Relaxed structures: P-4m2 AlInAs2(001) [zincblende (100)] on I41/a BaMoO4(001)

2 cells of AlInAs2(001) on 1 of BaMoO4(001), with [110] along [100]; the film is strained by −4.5% and −4.5% in the plane and +4.7% along its normal. The learned potential PET-MAD placed the film on the substrate, for up to three pairs of terminations. DFT then relaxed up to 6 Å on each side of the interface, with the rest of the substrate held and the rest of the film rigid, and the same atoms of each slab alone.

The interface (8 Al, 16 As, 6 Ba, 8 In, 6 Mo and 24 O atoms), relaxed in r2SCAN+rVV10:
68
Lattice="5.5882 0 0 0 5.5882 0 0 0 56" pbc="T T F"
O 4.354 2.029 7.13
O 1.219 3.564 7.129
Mo 5.584 2.792 8.121
Ba 2.793 5.587 8.065
O 0.779 1.482 9.059
O 4.805 4.098 9.068
O 3.495 1.492 10.23
O 2.093 4.094 10.23
Ba 5.588 0.001 11.21
Mo 2.795 2.794 11.213
O 1.496 2.102 12.203
O 4.093 3.486 12.203
O 4.093 0.692 13.375
O 1.496 4.896 13.375
Mo 2.794 0 14.367
Ba 0 2.794 14.367
O 2.102 1.299 15.36
O 3.486 4.29 15.36
O 4.896 1.299 16.531
O 0.692 4.29 16.531
Mo 0 0 17.524
Ba 2.794 2.794 17.524
O 1.299 0.692 18.516
O 4.29 4.896 18.516
O 4.29 2.102 19.688
O 1.299 3.486 19.688
Mo 0.001 2.793 20.68
Ba 2.795 5.586 20.669
O 0.688 1.495 21.672
O 4.908 4.093 21.674
O 3.499 1.489 22.815
O 2.106 4.106 22.831
Mo 2.806 2.793 23.788
Ba 0.005 0 23.896
O 1.464 2.093 24.724
O 4.157 3.477 24.721
In 0.019 2.788 26.492
As 3.946 1.017 27.031
As 1.683 4.557 27.029
Al 2.814 2.787 28.448
Al 0.021 5.581 28.559
As 1.422 1.426 29.929
As 4.208 4.147 29.929
In 0.022 2.787 31.593
In 2.816 5.581 31.593
As 4.212 1.391 33.264
As 1.418 4.185 33.264
Al 2.813 2.785 34.681
Al 0.019 5.579 34.681
As 1.416 1.389 36.096
As 4.21 4.183 36.096
In 0.022 2.787 37.768
In 2.816 5.581 37.768
As 4.212 1.391 39.439
As 1.418 4.185 39.439
Al 2.813 2.785 40.856
Al 0.019 5.579 40.856
As 1.416 1.389 42.272
As 4.21 4.183 42.272
In 0.022 2.787 43.944
In 2.816 5.581 43.944
As 4.2 1.375 45.607
As 1.434 4.198 45.609
Al 2.814 2.781 47.051
Al 0.022 5.581 47.052
As 1.087 1.72 48.536
As 4.541 3.853 48.533
In 2.807 5.572 48.838

The strained slab of P-4m2 AlInAs2(001) [zincblende (100)] alone (8 Al, 16 As and 8 In atoms), relaxed in r2SCAN+rVV10:
32
Lattice="5.5882 0 0 0 5.5882 0 0 0 35.84" pbc="T T F"
In 0.025 2.783 6.787
As 3.895 1.065 7.161
As 1.743 4.501 7.16
Al 2.818 2.783 8.654
Al 0.025 5.577 8.654
As 1.413 1.394 10.085
As 4.228 4.167 10.085
In 0.026 2.78 11.75
In 2.82 5.574 11.75
As 4.216 1.384 13.421
As 1.422 4.178 13.421
Al 2.818 2.777 14.838
Al 0.023 5.572 14.838
As 1.42 1.382 16.253
As 4.214 4.176 16.253
In 0.026 2.78 17.925
In 2.82 5.574 17.925
As 4.216 1.384 19.596
As 1.422 4.178 19.596
Al 2.818 2.777 21.013
Al 0.023 5.572 21.013
As 1.42 1.382 22.429
As 4.214 4.176 22.429
In 0.026 2.78 24.101
In 2.82 5.574 24.101
As 4.204 1.368 25.764
As 1.438 4.191 25.766
Al 2.818 2.774 27.208
Al 0.026 5.574 27.209
As 1.091 1.713 28.693
As 4.545 3.846 28.69
In 2.811 5.566 28.995
